Relaxed crystal structures

HfCoSn (P-62m), no spin, relaxed in r2SCAN:
{"group": "P-62m", "cell": {"a": 7.068, "c": 3.545}, "sites": [["Hf", "3f", 0.3973, 0, 0], ["Sn", "3g", 0.7342, 0, 0.5], ["Co", "1a", 0, 0, 0], ["Co", "2d", "1/3", "2/3", 0.5]]}

HfRhSn (P-62m), relaxed in r2SCAN:
{"group": "P-62m", "cell": {"a": 7.345, "c": 3.597}, "sites": [["Hf", "3f", 0.3957, 0, 0], ["Sn", "3g", 0.7312, 0, 0.5], ["Rh", "1a", 0, 0, 0], ["Rh", "2d", "1/3", "2/3", 0.5]]}

Hf3Co2RhSn3 (P-62m), relaxed in r2SCAN:
{"group": "P-62m", "cell": {"a": 7.212, "c": 3.57}, "sites": [["Hf", "3f", 0.3961, 0, 0], ["Sn", "3g", 0.725, 0, 0.5], ["Rh", "1a", 0, 0, 0], ["Co", "2d", "1/3", "2/3", 0.5]]}

HfPdGa (P-62m), relaxed in r2SCAN:
{"group": "P-62m", "cell": {"a": 7.158, "c": 3.462}, "sites": [["Hf", "3f", 0.3958, 0, 0], ["Ga", "3g", 0.732, 0, 0.5], ["Pd", "1a", 0, 0, 0], ["Pd", "2d", "1/3", "2/3", 0.5]]}

Hf3Co2IrSn3 (P-62m), relaxed in r2SCAN:
{"group": "P-62m", "cell": {"a": 7.163, "c": 3.659}, "sites": [["Hf", "3f", 0.3941, 0, 0], ["Sn", "3g", 0.7242, 0, 0.5], ["Ir", "1a", 0, 0, 0], ["Co", "2d", "1/3", "2/3", 0.5]]}

Hf3Co2PdSn3 (P-62m), relaxed in r2SCAN:
{"group": "P-62m", "cell": {"a": 7.076, "c": 3.749}, "sites": [["Hf", "3f", 0.4033, 0, 0], ["Sn", "3g", 0.7251, 0, 0.5], ["Pd", "1a", 0, 0, 0], ["Co", "2d", "1/3", "2/3", 0.5]]}

Hf3Co2RuSn3 (P-62m), relaxed in r2SCAN:
{"group": "P-62m", "cell": {"a": 7.317, "c": 3.458}, "sites": [["Hf", "3f", 0.3914, 0, 0], ["Sn", "3g", 0.7202, 0, 0.5], ["Ru", "1a", 0, 0, 0], ["Co", "2d", "1/3", "2/3", 0.5]]}
